Relaxed structures from a DFT study of an N vacancy near the interface of Si4O5N2 on Si(001)

They can include metastable forms and reference structures, such as a clean host or a free molecule. Learned potentials proposed many of the starting structures, and made any amorphous part.

A periodic cell (H12N43O108Si308, charge +1), relaxed in HSE06:
471
Lattice="11.5491 11.5491 0 -11.5491 11.5491 0 -0.5436 -0.5228 28.8671" pbc="T T T"
O -0.634 7.284 0.202
O -0.652 18.833 0.152
O 3.196 11.241 0.258
O -11.165 11.348 0.311
O -8.248 11.318 0.336
O 0.347 11.332 0.331
Si 4.844 11.227 0.541
Si 10.292 11.409 0.517
Si -2.252 3.82 0.576
O 5.08 6.037 0.565
Si 4.51 7.551 0.612
Si -6.608 11.255 0.632
Si -1.29 11.413 0.551
Si -2.253 15.383 0.568
O 5.15 17.584 0.61
Si 2.19 3.553 0.657
Si -6.981 7.542 0.67
Si 2.201 15.12 0.659
Si -6.366 14.84 0.827
Si 5.183 14.861 0.832
Si -2.087 7.443 1.03
Si -2.091 18.996 0.992
Si 2.268 19.133 1.036
Si 2.235 7.581 1.078
Si -9.711 11.346 1.124
Si 1.792 11.332 1.145
O 5.595 8.117 1.684
O -5.998 8.081 1.849
Si -2.002 13.344 1.837
Si 9.559 13.325 1.825
Si 1.773 5.505 2.047
Si -2.019 9.571 1.998
Si 9.545 9.572 1.968
Si -6.108 16.81 2.01
Si 1.791 17.073 2.042
Si -6.07 13.015 2.138
Si 5.444 12.988 2.074
Si 5.459 16.8 2.059
Si -2.198 5.5 2.236
Si 5.52 9.674 2.216
Si -9.718 13.371 2.235
Si 1.837 13.374 2.228
Si -2.176 17.065 2.221
Si -6.027 9.668 2.302
Si 1.785 9.421 2.424
Si 1.807 20.971 2.388
Si 7.551 13.252 3.236
Si -3.979 13.272 3.277
Si -0.2 1.853 3.421
Si -0.171 5.545 3.439
Si -4.175 5.602 3.438
Si -3.953 9.649 3.414
Si 7.59 9.653 3.367
Si -0.196 13.406 3.417
Si -0.157 17.105 3.432
Si -4.177 17.156 3.396
Si 3.639 5.557 3.507
Si 3.639 17.11 3.522
Si -0.22 20.999 3.522
Si -0.237 9.451 3.552
Si -7.859 13.272 3.634
Si 3.695 13.26 3.62
Si -7.873 9.565 3.748
Si 3.699 9.553 3.717
Si -4.063 7.606 4.724
Si 7.482 7.609 4.69
Si -4.068 15.207 4.731
Si 7.477 15.18 4.728
Si -0.21 7.484 4.827
Si 11.357 11.443 4.788
Si -3.976 11.486 4.832
Si -0.195 11.452 4.798
Si 7.566 11.478 4.805
Si -0.201 19.043 4.817
Si -0.184 3.693 4.87
Si 3.693 7.509 4.87
Si -7.855 15.233 4.917
Si 3.695 15.223 4.912
Si -0.178 15.25 4.863
Si 3.688 19.063 4.885
Si 3.647 11.433 5.038
Si -7.914 11.448 5.057
Si -2.154 7.526 6.15
Si -2.156 19.082 6.128
Si -2.152 3.688 6.161
Si 1.741 3.682 6.237
Si 1.73 7.531 6.184
Si -5.921 7.554 6.197
Si 5.634 7.553 6.181
Si -5.9 11.427 6.229
Si -2.08 11.446 6.202
Si 1.673 11.428 6.247
Si 5.653 11.423 6.22
Si 9.463 11.439 6.182
Si -5.913 15.221 6.219
Si 1.743 15.226 6.235
Si 5.634 15.213 6.218
Si -2.147 15.251 6.159
Si 1.726 19.081 6.193
Si -9.888 11.433 6.257
Si -2.141 5.618 7.543
Si -2.109 9.478 7.515
Si 1.707 9.472 7.533
Si 5.613 9.479 7.549
Si 9.435 9.477 7.503
Si -2.138 17.18 7.535
Si 1.705 21.023 7.538
Si 1.719 1.78 7.614
Si 1.743 5.627 7.577
Si -5.938 9.482 7.559
Si -5.929 13.317 7.598
Si -2.104 13.347 7.574
Si 1.723 13.324 7.609
Si 5.619 13.311 7.595
Si 9.443 13.334 7.569
Si -5.907 17.175 7.553
Si 1.742 17.172 7.578
Si 5.64 17.169 7.555
Si -0.2 5.63 8.921
Si 3.694 5.633 8.916
Si -7.905 9.497 8.874
Si -4.014 9.49 8.913
Si -0.193 9.486 8.901
Si 3.646 9.495 8.868
Si 7.534 9.489 8.907
Si -7.875 13.302 8.923
Si -4.019 13.309 8.947
Si 3.675 13.3 8.922
Si 7.53 13.305 8.944
Si -4.02 17.179 8.946
Si -0.2 17.181 8.92
Si 3.693 17.18 8.918
Si -0.199 21.036 8.898
Si -0.193 1.778 8.954
Si -4.023 5.626 8.951
Si -0.188 13.328 8.953
Si -0.178 -0.161 10.308
Si -4.03 3.679 10.276
Si -0.176 3.696 10.29
Si -7.891 7.596 10.253
Si -4.02 7.582 10.28
Si -0.176 7.587 10.268
Si 3.658 7.598 10.253
Si 7.529 7.583 10.277
Si -7.891 11.382 10.286
Si -4.027 11.39 10.322
Si -0.177 11.389 10.309
Si 3.658 11.379 10.283
Si 7.522 11.387 10.319
Si -7.866 15.227 10.261
Si -4.029 15.233 10.275
Si -0.175 15.246 10.288
Si 3.683 15.225 10.261
Si -0.176 19.137 10.265
Si -2.111 3.648 11.613
Si 1.769 3.661 11.632
Si -2.087 7.609 11.625
Si -5.968 7.663 11.607
Si 5.581 7.662 11.605
Si -5.951 15.234 11.627
Si -2.11 15.194 11.612
Si 1.769 15.211 11.633
Si 5.597 15.234 11.628
Si 1.744 19.112 11.649
Si -2.087 19.159 11.622
Si 1.744 7.562 11.65
Si -9.789 11.38 11.684
Si -5.984 11.39 11.664
Si -2.093 11.395 11.681
Si 1.761 11.379 11.684
Si 5.564 11.39 11.661
Si 9.455 11.396 11.68
Si -2.063 5.618 12.837
Si -6.008 5.697 12.841
Si 5.539 5.696 12.84
Si -2.063 17.166 12.832
Si 1.758 5.591 12.958
Si -5.982 13.31 13.018
Si 5.565 13.309 13.016
Si 1.759 17.142 12.957
Si -2.102 1.765 13.05
Si 1.748 1.759 13.055
Si -9.746 9.464 13.077
Si -5.932 9.524 13.113
Si -2.1 9.495 13.074
Si 1.8 9.463 13.078
Si 5.617 9.525 13.108
Si 9.45 9.496 13.07
Si -2.102 13.312 13.052
Si 1.747 13.306 13.055
Si -4.029 5.779 14.032
Si -4.029 17.325 14.027
Si -0.209 5.445 14.246
Si -0.21 16.996 14.241
Si 3.697 5.675 14.301
Si 3.699 17.227 14.301
Si -0.18 1.715 14.435
Si -0.153 9.422 14.4
Si -4.063 13.275 14.38
Si -0.181 13.262 14.437
Si 7.485 13.281 14.375
Si -7.874 13.365 14.433
Si 3.673 13.365 14.432
Si -0.151 20.973 14.395
Si -7.835 9.46 14.525
Si 3.714 9.459 14.522
Si -3.99 9.623 14.516
Si 7.558 9.627 14.509
Si -4.215 3.868 15.28
Si -4.215 15.413 15.277
Si -0.118 7.365 15.532
Si -0.119 18.917 15.526
Si -4.009 7.542 15.588
Si -4.012 19.093 15.574
Si 3.61 3.814 15.74
Si 3.609 15.364 15.737
Si -0.262 3.621 15.828
Si -11.73 11.32 15.803
Si -0.186 11.319 15.811
Si -7.814 11.453 15.813
Si 3.734 11.45 15.812
Si -0.264 15.171 15.822
Si -7.801 7.471 15.869
Si 3.745 7.471 15.865
Si 7.626 11.541 16.049
Si -3.926 11.535 16.059
Si -2.478 3.863 16.746
Si -2.479 15.413 16.742
Si -2.054 7.074 16.78
Si -5.923 15.996 16.785
Si 5.622 15.997 16.786
Si -2.06 18.629 16.767
Si 5.793 6.797 16.938
Si 1.699 6.882 16.923
Si 1.697 18.431 16.919
Si -5.754 6.797 16.95
Si -9.8 11.742 17.019
Si 1.748 11.726 17.023
H -9.821 13.242 17.016
H 1.729 13.226 17.04
Si 1.7 15.928 17.049
Si 1.705 4.377 17.06
Si -5.971 11.514 17.31
Si 5.583 11.516 17.302
N -2.248 5.424 17.429
N -2.255 16.978 17.413
Si -1.868 11.502 17.486
Si 9.684 11.517 17.47
O -3.25 2.757 17.765
O -3.24 14.302 17.766
O 1.397 7.844 18.235
O -6.187 10.12 18.211
O 5.371 10.124 18.206
O 1.396 19.388 18.229
O -5.502 15.498 18.329
O 6.037 15.499 18.331
N -1.773 7.63 18.42
O 9.476 10.238 18.448
N -5.895 12.897 18.427
N 5.652 12.898 18.422
N -1.789 19.187 18.406
O -1.305 1.119 18.534
O -5.235 6.969 18.507
O 6.306 6.984 18.492
O -2.062 10.221 18.464
O 1.969 15.262 18.536
O 1.979 3.722 18.551
O -1.308 12.625 18.58
Si -4.642 14.148 18.595
Si 6.901 14.152 18.594
Si -1.849 17.565 18.945
Si -1.838 6.008 18.96
Si -2.153 8.931 19.426
Si -9.7 11.505 19.356
Si 1.855 11.498 19.362
Si -2.156 20.495 19.413
O -0.409 5.456 19.487
Si 4.443 9.952 19.547
O -0.421 17.007 19.465
O -8.125 8.676 19.574
O 3.439 8.675 19.562
Si -7.118 9.951 19.553
N -7.985 11.455 19.611
N 3.569 11.453 19.61
Si 1.839 8.37 19.688
Si 1.818 19.928 19.685
Si -7.005 12.876 19.787
Si 4.544 12.878 19.779
N 1.048 1.496 19.948
Si -4.395 7.066 19.892
Si -4.401 18.625 19.875
Si -0.677 1.323 20.034
Si 1.927 3.044 20.025
N -3.736 8.67 20.028
N 7.808 8.68 20.017
N 1.056 13.036 19.952
Si 1.917 14.598 20.013
N -10.351 9.996 20.053
N 1.221 9.986 20.093
Si -0.662 12.848 20.065
O -4.14 13.87 20.101
O 7.398 13.873 20.1
N -3.06 17.483 20.128
N -3.041 5.939 20.151
N -8.063 14.074 20.569
N 3.476 14.076 20.554
O 1.391 7.106 20.686
O 1.363 18.658 20.679
O -1.165 20.584 20.747
Si 0.473 5.715 20.825
O -1.16 9.026 20.77
O -6.127 9.717 20.809
O 5.421 9.723 20.811
O -3.979 11.256 20.822
O 7.559 11.262 20.843
Si 0.447 17.264 20.814
O -1.401 2.489 20.909
H -5.391 6.839 20.943
H 6.149 6.851 20.922
O 10.617 11.543 20.905
O -1.394 14.022 20.912
O 1.337 4.303 20.978
O -0.862 11.543 21.005
O 1.325 15.853 20.961
Si -4.528 9.754 21.071
Si 7.022 9.754 21.074
Si -0.07 10.161 21.206
Si -4.5 12.744 21.229
Si 7.041 12.754 21.236
Si -0.091 21.747 21.177
N -6.178 12.715 21.336
N 5.36 12.727 21.339
Si -2.526 17.199 21.729
Si -2.5 5.676 21.754
Si 3.862 13.169 22.043
N -0.795 17.437 22.031
N -0.759 5.929 22.053
H -8.639 12.064 22.085
H 2.895 12.062 22.076
Si -7.667 13.159 22.067
O -2.884 15.704 22.231
Si -2.287 2.676 22.275
O -2.856 4.184 22.256
Si -2.289 14.211 22.269
O -3.561 13.216 22.457
O 7.973 13.248 22.458
O -3.425 6.716 22.584
O -4.231 9.283 22.607
O 7.308 9.263 22.605
O -3.452 18.233 22.567
O -11.013 10.386 22.675
O 0.554 10.251 22.761
O 5.622 7.412 23.303
Si -4.31 7.837 23.326
Si 7.214 7.807 23.302
O -5.889 7.434 23.39
O -1.388 2.415 23.582
O -7.592 13.591 23.639
O 3.883 13.618 23.614
O -1.361 13.942 23.563
Si -0.52 6.201 23.733
H 1.344 16.42 23.689
Si -0.603 17.73 23.721
H 1.296 4.729 23.77
O -0.554 7.805 24.146
O -0.782 19.312 24.071
Si -10.549 10.894 24.169
Si 1.039 10.917 24.154
H -4.427 4.429 24.337
N 0.905 5.473 24.332
O 3.189 8.058 24.302
H -4.467 15.904 24.348
N 0.839 17.026 24.319
O -8.315 8.071 24.354
O 2.536 11.44 24.421
O -9.047 11.501 24.372
O -1.852 5.645 24.475
O -1.912 17.101 24.465
Si 4.701 7.479 24.621
O 0.037 0.54 24.665
Si -6.831 7.51 24.704
O 0.069 12.063 24.67
N -3.686 7.795 24.929
Si -7.967 12.598 24.911
Si 3.598 12.625 24.893
N -3.779 19.288 24.922
Si -1.087 1.649 24.968
Si -1.054 13.211 24.957
N 0.877 21.026 25.123
N -4.392 4.983 25.181
O 0.981 9.515 25.243
N -4.442 16.49 25.168
O 4.603 6.01 25.328
Si -3.139 6.138 25.329
O 4.937 11.842 25.325
Si -3.185 17.643 25.312
Si -0.652 20.307 25.349
O -6.909 6.025 25.385
Si -0.603 8.745 25.44
O -6.641 11.821 25.43
O 9.761 9.896 25.466
O -1.634 9.958 25.505
Si -9.354 8.493 25.551
O 9.183 12.447 25.623
O -2.316 12.459 25.625
Si 2.395 8.489 25.666
N -6.17 8.624 25.836
N 5.31 8.619 25.758
O -0.599 2.785 26.002
Si 1.36 5.558 25.991
Si 6.992 8.819 26.038
N 7.227 10.536 26.047
N -4.259 10.559 26.027
O -0.517 14.315 25.982
Si 1.338 17.101 25.968
Si -4.496 8.843 26.051
O -8.519 13.527 26.115
O 3.058 13.506 26.128
Si -5.777 5.148 26.178
O 1.786 7.117 26.244
Si -5.821 16.685 26.155
O 1.817 18.62 26.234
Si -2.639 11.022 26.288
Si 8.866 10.995 26.269
O 2.496 4.502 26.423
O 2.472 16.018 26.376
Si 5.859 11.441 26.615
O -8.589 9.377 26.653
Si -5.621 11.472 26.658
O -0.658 19.45 26.713
O -0.593 7.953 26.814
N -6.454 15.221 26.796
N 5.116 15.224 26.787
N -2.647 6.221 26.949
N -2.701 17.73 26.936
N 0.01 5.266 27.016
Si 4.235 9.069 27.016
Si -8.145 14.84 27.022
Si 3.414 14.858 27.009
N -0.014 16.799 26.999
Si -7.101 9.104 27.186
O 6.375 12.79 27.341
O -5.065 12.85 27.3
Si -0.407 3.621 27.363
O -5.217 6.024 27.436
Si -0.4 15.161 27.352
O -5.285 17.589 27.404
Si -1.106 18.059 27.419
Si -1.067 6.517 27.475
O -4.101 8.396 27.565
O 7.367 8.373 27.556
N 4.86 10.52 27.729
N -6.45 10.542 27.886
O -2.351 11.008 27.875
O 9.19 10.993 27.859
Si -5.479 14.301 27.934
Si 6.062 14.282 27.937
Si -3.95 18.346 27.944
Si -3.905 6.817 27.964
O 4.121 7.905 28.127
O 0.719 2.841 28.198
O -7.18 7.896 28.236
O 0.714 14.395 28.218
O -1.684 15.115 28.293
O -4.091 3.358 28.444
O -1.647 3.649 28.363
O -4.132 14.988 28.499
H 1.202 18.836 28.547
H 1.181 7.3 28.585
N -8.368 14.528 28.728
N 3.188 14.561 28.719

A periodic cell (H12N43O108Si308, net moment 1 μB), relaxed in HSE06:
471
Lattice="11.5491 11.5491 0 -11.5491 11.5491 0 -0.5436 -0.5228 28.8671" pbc="T T T"
O -0.597 7.292 0.15
O -0.649 18.828 0.16
O -11.154 11.348 0.314
O -8.229 11.316 0.333
O 0.393 11.338 0.353
O 3.277 11.291 0.352
Si 10.301 11.402 0.511
Si -2.252 3.809 0.585
O 5.11 6.031 0.593
Si -6.584 11.248 0.616
Si 4.921 11.24 0.617
Si -1.245 11.414 0.558
Si -2.246 15.376 0.59
O 5.165 17.578 0.607
Si 2.201 3.533 0.668
Si -6.962 7.537 0.663
Si 4.542 7.546 0.658
Si 2.207 15.116 0.661
Si -6.353 14.821 0.831
Si 5.188 14.846 0.821
Si -2.034 7.437 0.995
Si -2.09 18.989 0.996
Si 2.286 19.128 1.031
Si 2.257 7.583 1.072
Si -9.693 11.344 1.119
Si 1.839 11.34 1.17
O 5.572 8.079 1.804
Si 9.568 13.317 1.831
O -5.991 8.073 1.854
Si -1.976 13.336 1.85
Si 1.795 5.504 2.043
Si -1.983 9.56 1.986
Si 9.557 9.566 1.971
Si -6.092 16.79 2.027
Si 5.477 16.788 2.049
Si 1.803 17.071 2.042
Si -6.052 12.999 2.144
Si 5.479 13.008 2.118
Si -2.163 5.506 2.225
Si -9.7 13.358 2.249
Si 1.851 13.382 2.246
Si -2.173 17.063 2.235
Si -6.007 9.664 2.292
Si 5.541 9.659 2.277
Si 1.815 9.417 2.432
Si 1.824 20.968 2.383
Si -3.961 13.265 3.281
Si 7.578 13.259 3.261
Si -0.187 1.846 3.423
Si -0.147 5.541 3.439
Si -4.149 5.602 3.422
Si -3.927 9.642 3.4
Si 7.616 9.645 3.392
Si -0.18 13.411 3.433
Si -4.167 17.149 3.415
Si -0.146 17.105 3.434
Si 3.651 5.551 3.515
Si 3.656 17.107 3.518
Si -0.203 20.996 3.519
Si -0.213 9.449 3.551
Si -7.839 13.261 3.642
Si 3.71 13.27 3.638
Si -7.854 9.565 3.742
Si 3.708 9.557 3.752
Si -4.048 7.604 4.715
Si 7.497 7.603 4.707
Si -4.054 15.198 4.74
Si 7.501 15.191 4.734
Si -0.193 7.482 4.826
Si -0.181 11.449 4.802
Si 11.367 11.437 4.79
Si -3.96 11.475 4.827
Si 7.581 11.477 4.82
Si -0.189 19.042 4.819
Si -0.168 3.69 4.87
Si 3.704 7.504 4.882
Si -7.844 15.226 4.922
Si 3.707 15.231 4.923
Si -0.167 15.255 4.873
Si 3.703 19.062 4.879
Si -7.901 11.44 5.062
Si 3.653 11.443 5.057
Si -2.141 7.525 6.146
Si -2.141 19.078 6.136
Si -2.135 3.692 6.166
Si 1.752 3.677 6.241
Si 1.74 7.527 6.192
Si -5.906 7.553 6.191
Si 5.644 7.55 6.191
Si -5.885 11.42 6.228
Si -2.07 11.442 6.203
Si 5.663 11.424 6.229
Si 9.477 11.438 6.192
Si -5.902 15.217 6.224
Si -2.135 15.249 6.167
Si 1.753 15.232 6.243
Si 5.651 15.219 6.22
Si 1.74 19.08 6.19
Si -9.878 11.429 6.258
Si 1.677 11.431 6.259
Si -2.129 5.622 7.545
Si -2.101 9.475 7.514
Si 1.713 9.471 7.537
Si 9.445 9.475 7.509
Si -2.128 17.178 7.543
Si 1.713 21.02 7.539
Si 1.727 1.775 7.616
Si -5.898 5.624 7.556
Si 1.75 5.623 7.582
Si -5.927 9.478 7.558
Si 5.62 9.479 7.556
Si -5.92 13.311 7.598
Si -2.096 13.343 7.576
Si 1.728 13.328 7.615
Si 5.629 13.315 7.597
Si 9.454 13.335 7.572
Si -5.898 17.172 7.558
Si 1.75 17.177 7.582
Si -0.192 5.63 8.925
Si 3.7 5.632 8.919
Si -7.897 9.495 8.873
Si -4.006 9.488 8.913
Si -0.188 9.486 8.903
Si 3.651 9.495 8.872
Si 7.541 9.489 8.91
Si -7.867 13.298 8.922
Si -4.012 13.307 8.947
Si 3.682 13.303 8.922
Si 7.538 13.306 8.945
Si -0.192 17.182 8.925
Si 3.702 17.182 8.919
Si -0.19 21.034 8.901
Si -0.184 1.777 8.957
Si -4.014 5.629 8.951
Si -0.183 13.329 8.958
Si -4.013 17.179 8.951
Si -0.173 -0.162 10.31
Si -4.026 3.681 10.275
Si -0.172 3.696 10.291
Si -7.887 7.597 10.256
Si -4.016 7.581 10.282
Si -0.173 7.588 10.27
Si 3.66 7.598 10.254
Si 7.533 7.583 10.28
Si -7.887 11.379 10.286
Si -4.023 11.388 10.322
Si -0.174 11.389 10.311
Si 3.66 11.382 10.284
Si 7.526 11.388 10.32
Si -7.862 15.224 10.259
Si -4.025 15.231 10.275
Si -0.171 15.247 10.292
Si 3.686 15.227 10.261
Si -0.173 19.138 10.271
Si -2.109 3.647 11.611
Si 1.773 3.659 11.63
Si -2.084 7.61 11.627
Si -5.965 7.663 11.609
Si 5.583 7.665 11.605
Si -5.949 15.233 11.624
Si -2.109 15.196 11.613
Si 1.772 15.213 11.634
Si 5.6 15.235 11.625
Si -2.085 19.161 11.626
Si 1.746 7.564 11.651
Si -9.785 11.379 11.684
Si -5.981 11.389 11.663
Si -2.092 11.396 11.683
Si 1.762 11.382 11.685
Si 5.566 11.392 11.659
Si 9.458 11.396 11.68
Si 1.747 19.112 11.652
Si -2.065 5.616 12.834
Si -6.01 5.696 12.841
Si 5.539 5.696 12.834
Si -2.064 17.167 12.834
Si -2.103 1.766 13.049
Si 1.757 5.589 12.953
Si -5.983 13.31 13.014
Si 5.564 13.312 13.013
Si 1.758 17.142 12.96
Si 1.747 1.758 13.053
Si -9.747 9.464 13.078
Si -5.932 9.525 13.113
Si -2.101 9.497 13.075
Si 1.798 9.466 13.078
Si 5.615 9.529 13.107
Si 9.448 9.499 13.073
Si -2.105 13.315 13.052
Si 1.744 13.31 13.055
Si -4.032 5.778 14.028
Si -4.032 17.328 14.023
Si -0.21 5.44 14.239
Si -0.212 16.996 14.244
Si 3.697 5.676 14.293
Si 3.698 17.226 14.304
Si -0.182 1.713 14.433
Si -0.155 9.425 14.4
Si -4.068 13.28 14.378
Si -0.186 13.267 14.437
Si 7.483 13.282 14.372
Si -7.876 13.365 14.429
Si 3.671 13.369 14.428
Si -0.153 20.973 14.396
Si -7.837 9.459 14.525
Si 3.71 9.465 14.519
Si -3.993 9.627 14.515
Si 7.553 9.636 14.51
Si -4.22 3.867 15.277
Si -4.223 15.418 15.274
Si -0.126 7.361 15.52
Si -0.124 18.917 15.527
Si -4.017 7.542 15.58
Si 7.528 7.55 15.567
Si 3.606 3.815 15.731
Si 3.603 15.363 15.739
Si -0.267 3.618 15.825
Si -11.739 11.321 15.803
Si -0.195 11.325 15.807
Si -7.823 11.453 15.81
Si 3.727 11.458 15.808
Si -0.272 15.174 15.829
Si -7.805 7.471 15.871
Si 3.738 7.472 15.853
Si -3.937 11.541 16.056
Si 7.616 11.552 16.052
Si -2.486 3.858 16.744
Si -2.492 15.423 16.744
Si -2.064 7.068 16.765
Si -5.933 16.003 16.781
Si 5.618 15.997 16.784
Si -2.071 18.64 16.762
Si -5.757 6.794 16.949
Si 5.782 6.806 16.929
Si 1.692 6.876 16.908
Si 1.692 18.427 16.92
Si -9.809 11.745 17.015
Si 1.739 11.751 17.011
H -9.828 13.244 17.005
H 1.721 13.25 17.003
Si 1.702 4.372 17.053
Si 1.696 15.924 17.058
Si -5.985 11.514 17.309
Si 5.569 11.533 17.305
N -2.256 5.42 17.419
N -2.273 16.991 17.41
Si -1.882 11.516 17.478
Si 9.674 11.527 17.471
O -3.262 2.754 17.763
O -3.262 14.316 17.762
O 1.39 7.845 18.207
O -6.203 10.119 18.207
O 5.359 10.138 18.2
O 1.386 19.383 18.227
O -5.522 15.503 18.325
O 6.034 15.507 18.33
N -1.788 7.63 18.397
O -2.085 10.225 18.439
N -5.917 12.9 18.419
N 5.632 12.911 18.427
N -1.809 19.206 18.398
O -1.309 1.124 18.535
O 1.987 3.71 18.537
O -5.235 6.956 18.503
O 6.283 7.007 18.482
O 9.456 10.253 18.45
O 1.967 15.265 18.546
O -1.337 12.653 18.561
Si -4.664 14.152 18.59
Si 6.89 14.155 18.598
Si -1.841 6.01 18.948
Si -1.876 17.585 18.943
Si 1.833 11.514 19.346
Si -2.168 8.932 19.402
Si -9.713 11.505 19.352
Si -2.18 20.509 19.413
O -0.406 5.462 19.461
O 3.426 8.689 19.537
Si 4.424 9.969 19.537
O -0.451 17.019 19.463
O -8.14 8.672 19.574
Si -7.131 9.946 19.553
N -8 11.45 19.607
N 3.549 11.468 19.597
Si 1.825 8.385 19.659
Si 1.802 19.925 19.684
Si -7.021 12.873 19.786
Si 4.524 12.891 19.791
N 1.042 1.499 19.942
Si -4.393 7.055 19.89
N 1.023 13.043 19.945
Si -4.431 18.653 19.871
Si -0.682 1.326 20.038
Si 1.925 3.048 20.021
N -3.749 8.666 20.009
N 7.784 8.703 20.017
N -10.368 9.995 20.04
N 1.19 9.995 20.029
Si 1.894 14.597 20.026
N -3.033 5.935 20.146
Si -0.699 12.859 20.058
O -4.162 13.864 20.092
O 7.39 13.874 20.101
N -3.09 17.52 20.118
N -8.07 14.073 20.573
N 3.447 14.07 20.58
O 1.394 7.116 20.656
O -1.169 9.014 20.729
O 1.332 18.661 20.679
O -1.183 20.588 20.743
Si 0.471 5.728 20.803
O -6.138 9.708 20.804
O 5.396 9.743 20.803
O -3.997 11.25 20.798
Si 0.412 17.267 20.817
O -1.407 2.491 20.909
H -5.391 6.825 20.937
H 6.109 6.881 20.91
O 7.547 11.269 20.871
O -0.925 11.527 20.935
O 10.617 11.546 20.91
O -1.418 14.022 20.937
O 1.343 4.319 20.954
O 1.289 15.856 20.961
Si -4.535 9.747 21.06
Si 6.994 9.765 21.087
Si -0.094 10.168 21.16
Si -4.52 12.732 21.217
Si 7.029 12.765 21.248
Si -0.1 21.743 21.173
N -6.196 12.697 21.329
N 5.347 12.737 21.342
Si -2.578 17.225 21.724
Si -2.475 5.686 21.753
N -0.74 5.949 22.035
N -0.838 17.436 22.029
H 2.897 12.015 22.072
H -8.672 12.072 22.078
Si -7.677 13.147 22.073
Si 3.842 13.138 22.069
O -2.983 15.727 22.162
Si -2.283 2.682 22.284
O -2.833 4.196 22.265
Si -2.357 14.251 22.262
O -3.595 13.214 22.447
O 7.962 13.271 22.463
O -3.416 6.724 22.565
O -4.227 9.286 22.593
O 7.25 9.257 22.615
O -3.517 18.247 22.56
O 0.561 10.298 22.661
O -11.004 10.357 22.664
Si -4.294 7.841 23.32
Si 7.141 7.803 23.321
O -5.875 7.438 23.374
O 5.55 7.427 23.362
O -1.381 2.392 23.581
O 3.868 13.557 23.642
O -1.517 14.123 23.623
H 1.59 5.2 23.686
Si -0.495 6.284 23.719
O -7.572 13.54 23.654
H 1.225 16.287 23.726
Si -0.626 17.714 23.721
O -0.549 7.896 24.023
Si 0.897 10.943 24.134
O -0.776 19.293 24.089
Si -10.525 10.864 24.156
H -4.412 4.44 24.317
N 0.819 17.004 24.311
N 0.902 5.517 24.356
O 3.103 7.957 24.368
O -8.289 8.071 24.35
O -9.007 11.435 24.354
O 2.431 11.439 24.433
O 0.048 12.278 24.416
H -4.461 15.877 24.372
O -1.952 17.1 24.441
O -1.81 5.687 24.462
O 0.068 0.518 24.639
Si -6.802 7.513 24.698
Si 4.627 7.468 24.695
N -3.678 7.786 24.916
Si -7.907 12.506 24.908
Si 3.528 12.56 24.921
Si -1.098 13.286 24.927
N -3.82 19.279 24.929
Si -1.069 1.613 24.957
N 0.891 21.008 25.12
N -4.365 4.981 25.168
N -4.443 16.467 25.19
Si -3.108 6.147 25.313
Si -3.206 17.641 25.316
O -6.883 6.029 25.379
O 4.603 5.976 25.367
Si -0.276 8.816 25.358
O -6.556 11.736 25.374
O 4.872 11.787 25.388
Si -0.637 20.293 25.36
Si -9.333 8.481 25.544
O 9.767 9.871 25.467
Si 2.073 8.264 25.622
O -1.48 9.929 25.6
O -2.276 12.43 25.622
O 9.197 12.409 25.598
N -6.136 8.625 25.83
N 5.264 8.615 25.816
O -0.576 2.715 26.016
Si 1.383 5.439 26.014
Si -4.453 8.83 26.05
Si 6.954 8.809 26.048
N -4.176 10.532 26.036
N 7.223 10.524 26.04
O -0.549 14.34 26.002
Si 1.334 17.088 25.958
O 3.042 13.497 26.145
Si -5.752 5.144 26.167
O -8.419 13.358 26.18
Si -5.822 16.657 26.178
O 1.821 18.606 26.208
O 2.441 4.266 26.33
Si -2.532 10.976 26.29
Si 8.864 10.97 26.261
O 2.052 6.849 26.435
O 2.473 16.011 26.367
O 2.788 9.344 26.603
Si -5.553 11.437 26.637
Si 5.872 11.447 26.637
O -0.504 7.859 26.683
O -8.568 9.356 26.654
O -0.637 19.454 26.735
N -6.447 15.183 26.806
N 5.119 15.229 26.782
N -2.624 6.201 26.934
N -2.692 17.739 26.932
N 0.012 5.189 27.015
Si -8.125 14.733 27.017
Si 3.416 14.849 27
N -0.004 16.803 27.012
Si 4.303 9.114 27.142
Si -7.072 9.096 27.177
O -5.045 12.831 27.285
O 6.425 12.821 27.293
Si -0.406 3.562 27.371
O -5.194 6.005 27.435
Si -1.025 6.506 27.413
Si -0.402 15.17 27.37
O -5.267 17.55 27.428
Si -1.098 18.06 27.425
O -4.082 8.373 27.568
O 7.36 8.363 27.56
N 4.987 10.539 27.84
Si -3.873 6.794 27.949
N -6.421 10.534 27.874
O -2.318 11.034 27.899
O 9.197 10.979 27.854
Si -5.463 14.269 27.935
Si 6.068 14.285 27.923
Si -3.946 18.339 27.946
O 0.701 2.785 28.243
O -7.154 7.89 28.234
O 4.264 7.929 28.226
O 0.709 14.391 28.229
O -1.668 3.582 28.343
O -1.671 15.154 28.335
O -4.114 3.377 28.489
O -4.119 14.953 28.512
H 1.213 18.833 28.544
H 1.192 7.322 28.592
N -8.36 14.495 28.736
N 3.191 14.561 28.718
